Relaxed point defects in In2Ge2O7 (Fd-3m)

Each is one defect in a periodic cell, named by the atoms that it adds and removes. Nearby atoms may have rearranged, and its site needn't be the most stable one. Unless it was free, the lattice is the bulk crystal's, which may come from another functional.

One O vacancy (Ge16In16O55), loosely relaxed in r2SCAN:
87
Lattice="0 9.7382 0 -9.7382 0 0 0 0 9.7382" pbc="T T T"
In -4.873 0.009 0.009
In -2.443 2.437 0.007
In -9.73 4.867 0.009
In -7.302 7.293 0.01
O -6.083 3.647 0.792
O -1.22 8.523 0.77
O -6.547 1.205 1.205
O -3.678 1.244 1.244
O -0.78 1.215 1.216
O -8.523 3.191 1.213
O -3.641 4.113 1.207
O -8.494 6.058 1.245
O -5.624 6.09 1.211
O -1.653 6.091 1.216
O -3.65 8.084 1.214
O -8.526 8.956 1.216
O -1.214 3.652 1.672
O -6.089 8.516 1.672
In -2.443 0.007 2.436
Ge 0 2.428 2.428
Ge -2.431 4.876 2.427
In -9.729 7.294 2.437
Ge -4.862 7.304 2.428
Ge -7.31 9.735 2.426
In -4.911 2.478 2.48
In -7.26 4.823 2.48
O -8.524 1.212 3.191
O -3.645 6.091 3.19
O -6.081 0.788 3.646
O -3.224 3.648 3.649
O -1.216 1.672 3.652
O -8.95 3.654 3.652
O -1.218 5.632 3.653
O -6.087 6.511 3.653
O -8.066 8.521 3.652
O -4.106 8.519 3.652
O -1.217 8.521 3.653
O -3.641 1.208 4.113
O -8.528 6.095 4.115
In -7.257 2.479 4.826
In -4.912 4.824 4.824
In -9.729 0.01 4.866
Ge -2.431 2.427 4.876
Ge -0.002 4.878 4.879
Ge -7.311 7.306 4.877
In -2.443 7.295 4.869
Ge -4.86 9.735 4.875
O -1.219 3.654 5.631
O -6.087 8.522 5.63
O -8.493 1.245 6.058
O -5.625 1.213 6.089
O -1.653 1.216 6.091
O -3.646 3.191 6.091
O -8.529 4.115 6.096
O -6.548 6.097 6.096
O -3.679 6.058 6.059
O -0.782 6.091 6.091
O -8.524 8.087 6.09
O -3.65 8.957 6.09
O -6.086 3.654 6.513
O -1.219 8.521 6.536
In -7.303 0.009 7.294
In -9.729 2.436 7.294
Ge -4.863 2.429 7.304
Ge -7.311 4.877 7.307
In -2.444 4.868 7.296
In -4.871 7.294 7.294
Ge -0.005 7.309 7.309
Ge -2.431 9.734 7.308
O -3.651 1.215 8.083
O -8.524 6.09 8.086
O -1.221 0.77 8.523
O -6.089 1.671 8.517
O -8.066 3.652 8.523
O -4.106 3.652 8.519
O -1.217 3.652 8.52
O -6.087 5.63 8.524
O -1.219 6.535 8.521
O -8.97 8.522 8.522
O -6.087 8.52 8.52
O -3.207 8.521 8.521
O -8.526 1.216 8.957
O -3.649 6.09 8.957
Ge -7.31 2.426 9.736
Ge -4.861 4.875 9.736
Ge -2.431 7.308 9.734
Ge -0.006 9.734 9.735

One O vacancy (Ge16In16O55, charge +1, atomic moments summing to 0.7 μB), loosely relaxed in r2SCAN:
87
Lattice="0 9.7382 0 -9.7382 0 0 0 0 9.7382" pbc="T T T"
In -2.441 2.424 0.007
Ge -4.872 4.844 0.017
In -0.037 4.888 0
Ge -0.021 9.733 -0.001
O -6.07 3.51 0.845
O -1.228 8.511 0.762
O -3.71 1.216 1.216
O -0.8 1.215 1.214
O -8.517 3.183 1.218
O -8.533 6.082 1.216
O -5.673 6.085 1.217
O -1.667 6.085 1.213
O -3.665 8.055 1.174
O -8.52 8.982 1.214
O -3.664 4.118 1.256
O -6.07 8.661 1.588
O -1.228 3.655 1.666
In -2.442 0.007 2.424
Ge -0.02 2.435 2.431
Ge -2.427 4.895 2.445
Ge -4.871 7.326 2.414
In -0.036 7.281 2.428
In -4.745 2.521 2.521
In -7.32 4.879 2.464
Ge -7.363 9.666 2.505
O -8.511 1.229 3.178
O -3.655 6.114 3.204
O -6.067 0.843 3.512
O -8.981 3.649 3.643
O -1.206 5.654 3.648
O -6.1 6.59 3.62
O -1.222 8.529 3.639
O -4.104 8.569 3.601
O -1.223 1.667 3.657
O -6.074 3.693 3.691
O -3.181 3.686 3.684
O -8.109 8.506 3.675
O -3.661 1.258 4.115
O -8.501 6.077 4.107
Ge -4.869 0.018 4.844
In -0.036 0.001 4.889
Ge -2.424 2.448 4.892
In -7.318 2.464 4.878
Ge -9.731 4.875 4.87
In -4.856 4.893 4.89
Ge -7.298 7.295 4.878
In -2.428 7.311 4.858
O -6.098 8.551 5.582
O -1.204 3.652 5.652
O -8.531 1.215 6.085
O -5.67 1.217 6.083
O -1.664 1.217 6.083
O -3.653 3.208 6.112
O -8.499 4.111 6.068
O -6.487 6.086 6.086
O -3.625 6.088 6.084
O -0.762 6.086 6.082
O -8.5 8.061 6.101
O -3.653 8.966 6.056
O -1.205 8.518 6.516
O -6.1 3.619 6.589
Ge -4.868 2.416 7.325
In -0.036 2.431 7.276
Ge -7.299 4.874 7.293
In -2.432 4.86 7.308
Ge -9.733 7.295 7.297
In -4.856 7.283 7.279
In -7.32 9.706 7.292
Ge -2.424 9.724 7.275
O -3.657 1.178 8.054
O -8.506 6.092 8.061
O -1.217 0.764 8.508
O -1.224 3.641 8.525
O -8.112 3.659 8.493
O -1.211 6.514 8.515
O -8.981 8.517 8.526
O -6.077 8.479 8.479
O -3.181 8.487 8.484
O -4.104 3.602 8.569
O -6.106 5.576 8.554
O -6.063 1.589 8.658
O -8.503 1.196 8.997
O -3.66 6.06 8.962
In -4.746 9.651 9.648
Ge -7.361 2.503 9.663
In -7.32 7.289 9.706
Ge -2.429 7.276 9.721

One O vacancy (Ge16In16O55, charge +2), loosely relaxed in HSE06:
87
Lattice="0 9.7382 0 -9.7382 0 0 0 0 9.7382" pbc="T T T"
Ge -0.016 0.002 0.007
In -2.444 2.425 0.008
Ge -4.873 4.842 0.015
In -0.051 4.9 -0.001
O -6.073 3.475 0.841
O -1.223 8.509 0.768
O -3.721 1.217 1.215
O -0.813 1.215 1.214
O -8.502 3.166 1.209
O -8.537 6.084 1.215
O -5.676 6.084 1.217
O -1.67 6.086 1.214
O -3.673 8.055 1.168
O -8.506 9 1.226
O -3.672 4.118 1.261
O -6.074 8.692 1.592
O -1.221 3.66 1.659
In -2.445 0.008 2.423
Ge -0.016 2.428 2.424
Ge -2.425 4.895 2.446
Ge -4.872 7.328 2.416
In -0.051 7.269 2.429
In -4.716 2.539 2.538
In -7.324 4.883 2.466
Ge -7.379 9.609 2.562
O -8.493 1.221 3.157
O -3.654 6.116 3.207
O -6.069 0.84 3.477
O -8.971 3.641 3.635
O -1.2 5.656 3.646
O -6.107 6.597 3.614
O -1.229 8.528 3.64
O -4.1 8.575 3.594
O -1.215 1.661 3.66
O -6.075 3.692 3.689
O -3.174 3.69 3.688
O -8.147 8.48 3.704
O -3.668 1.262 4.116
O -8.492 6.063 4.106
Ge -4.87 0.015 4.84
In -0.05 0 4.9
Ge -2.423 2.449 4.892
In -7.32 2.469 4.883
Ge -9.727 4.873 4.867
In -4.851 4.889 4.886
Ge -7.296 7.285 4.888
In -2.426 7.308 4.861
O -6.104 8.557 5.574
O -1.199 3.65 5.652
O -8.534 1.216 6.087
O -5.673 1.217 6.084
O -1.667 1.217 6.082
O -3.652 3.21 6.114
O -8.49 4.108 6.053
O -6.469 6.086 6.087
O -3.625 6.088 6.085
O -0.761 6.085 6.082
O -8.489 8.062 6.116
O -3.653 8.964 6.054
O -1.2 8.52 6.514
O -6.105 3.613 6.595
Ge -4.869 2.418 7.327
In -0.054 2.433 7.263
Ge -7.298 4.884 7.282
In -2.428 4.863 7.307
Ge -9.729 7.297 7.3
In -4.853 7.288 7.282
In -7.322 9.7 7.29
Ge -2.421 9.723 7.275
O -3.664 1.173 8.053
O -8.497 6.103 8.063
O -1.208 0.772 8.504
O -1.23 3.642 8.525
O -8.149 3.683 8.465
O -1.206 6.513 8.517
O -8.973 8.524 8.536
O -6.075 8.479 8.482
O -3.174 8.483 8.48
O -4.1 3.598 8.573
O -6.113 5.568 8.56
O -6.065 1.595 8.689
O -8.483 1.202 9.019
O -3.661 6.058 8.96
Ge -7.377 2.558 9.609
In -4.718 9.634 9.63
In -7.323 7.286 9.702
Ge -2.427 7.276 9.721

One O vacancy (Ge16In16O55, charge +1, atomic moments summing to 0.7 μB), loosely relaxed in HSE06:
87
Lattice="0 9.7382 0 -9.7382 0 0 0 0 9.7382" pbc="T T T"
In -2.443 2.422 0.009
Ge -4.875 4.843 0.017
In -0.035 4.888 0.002
O -6.072 3.51 0.844
O -1.231 8.511 0.764
O -3.711 1.217 1.216
O -0.799 1.215 1.214
O -8.52 3.186 1.216
O -8.532 6.083 1.216
O -5.672 6.086 1.216
O -1.665 6.085 1.213
O -3.667 8.054 1.173
O -8.523 8.979 1.216
O -3.666 4.119 1.256
O -6.072 8.659 1.589
O -1.23 3.657 1.664
In -2.444 0.011 2.421
Ge -0.021 2.436 2.432
Ge -2.428 4.894 2.446
Ge -4.874 7.327 2.415
In -0.033 7.282 2.425
In -4.744 2.527 2.526
In -7.317 4.881 2.462
Ge -7.366 9.662 2.509
O -8.513 1.229 3.181
O -3.651 6.12 3.208
O -6.069 0.844 3.512
O -8.975 3.651 3.643
O -1.204 5.657 3.648
O -6.098 6.587 3.621
O -1.224 8.529 3.64
O -4.099 8.574 3.596
O -1.224 1.664 3.658
O -6.081 3.693 3.69
O -3.183 3.69 3.688
O -8.113 8.504 3.678
O -3.663 1.258 4.117
O -8.499 6.076 4.105
Ge -4.872 0.018 4.841
In -0.032 0.004 4.89
Ge -2.426 2.449 4.891
In -7.314 2.463 4.88
Ge -9.727 4.876 4.871
In -4.861 4.887 4.884
Ge -7.294 7.297 4.876
In -2.43 7.308 4.861
O -6.096 8.549 5.585
O -1.202 3.652 5.654
O -8.529 1.216 6.086
O -5.667 1.217 6.084
O -1.663 1.217 6.083
O -3.649 3.212 6.118
O -8.496 4.107 6.066
O -6.481 6.086 6.087
O -3.629 6.086 6.085
O -0.764 6.086 6.082
O -8.497 8.063 6.101
O -3.65 8.964 6.05
O -1.203 8.518 6.513
O -6.097 3.62 6.585
Ge -4.871 2.416 7.326
In -0.035 2.429 7.278
Ge -7.296 4.872 7.293
In -2.431 4.861 7.308
Ge -9.729 7.294 7.296
In -4.86 7.288 7.283
In -7.317 9.706 7.291
Ge -2.426 9.723 7.276
O -3.659 1.178 8.053
O -8.503 6.09 8.063
O -1.219 0.766 8.508
O -1.225 3.641 8.526
O -8.116 3.66 8.49
O -1.21 6.513 8.515
O -8.977 8.514 8.526
O -6.082 8.478 8.479
O -3.185 8.483 8.48
O -4.101 3.598 8.573
O -6.105 5.579 8.553
O -6.066 1.59 8.657
O -8.506 1.197 8.993
O -3.658 6.055 8.958
In -4.746 9.647 9.644
Ge -7.365 2.506 9.66
In -7.318 7.287 9.706
Ge -2.431 7.276 9.72
Ge -0.022 9.731 9.736

One O vacancy (Ge16In16O55), loosely relaxed in HSE06:
87
Lattice="0 9.7382 0 -9.7382 0 0 0 0 9.7382" pbc="T T T"
In -2.45 2.405 0.025
In -9.696 4.822 0.007
Ge -4.888 4.802 0.055
Ge -7.356 2.244 0.187
O -1.297 8.52 0.726
O -6.086 3.51 0.931
O -3.692 8.028 1.099
O -3.739 1.216 1.216
O -0.817 1.213 1.217
O -8.608 3.237 1.246
O -8.51 6.084 1.215
O -5.676 6.087 1.214
O -1.633 6.083 1.212
O -8.606 8.929 1.184
O -3.695 4.144 1.332
O -6.084 8.661 1.501
O -1.299 3.644 1.703
Ge -7.356 0.189 2.243
In -2.45 0.026 2.404
In -7.312 4.87 2.45
In -9.697 7.346 2.421
Ge -4.886 7.368 2.374
Ge -0.073 2.464 2.465
Ge -2.43 4.94 2.473
In -4.742 2.556 2.555
O -8.606 1.249 3.239
O -3.611 6.219 3.205
O -6.083 0.931 3.508
O -4.132 8.681 3.489
O -1.296 1.704 3.649
O -6.063 6.608 3.612
O -8.033 8.592 3.58
O -1.215 8.553 3.616
O -8.978 3.675 3.672
O -6.096 3.732 3.731
O -1.188 5.676 3.667
O -3.216 3.771 3.77
O -3.693 1.333 4.143
O -8.483 6.108 4.087
In -9.694 0.009 4.822
Ge -4.886 0.057 4.801
Ge -7.28 7.359 4.809
In -7.311 2.451 4.87
Ge -2.43 2.476 4.94
Ge -9.704 4.886 4.883
In -4.88 4.921 4.92
In -2.397 7.319 4.852
O -6.062 8.556 5.558
O -1.19 3.673 5.674
O -3.61 8.965 5.95
O -8.509 1.216 6.085
O -5.675 1.215 6.085
O -1.633 1.22 6.087
O -8.483 4.089 6.105
O -6.482 6.085 6.085
O -3.594 6.088 6.086
O -0.717 6.088 6.081
O -8.482 8.083 6.063
O -3.613 3.209 6.218
O -1.188 8.501 6.494
O -6.065 3.612 6.608
Ge -2.43 9.696 7.23
In -9.698 2.422 7.345
In -2.397 4.853 7.317
Ge -9.705 7.286 7.284
In -4.883 7.251 7.252
In -7.31 9.718 7.299
Ge -4.887 2.375 7.368
Ge -7.282 4.809 7.358
O -3.693 1.101 8.026
O -8.485 6.062 8.081
O -6.098 8.439 8.439
O -3.216 8.401 8.4
O -1.298 0.727 8.523
O -1.192 6.494 8.495
O -8.98 8.494 8.496
O -8.035 3.578 8.59
O -1.216 3.617 8.552
O -6.066 5.558 8.556
O -6.084 1.502 8.661
O -4.133 3.489 8.681
O -8.606 1.183 8.93
O -3.613 5.952 8.962
In -4.744 9.614 9.612
Ge -2.43 7.23 9.693
In -7.311 7.3 9.718
Ge -0.072 9.703 9.704
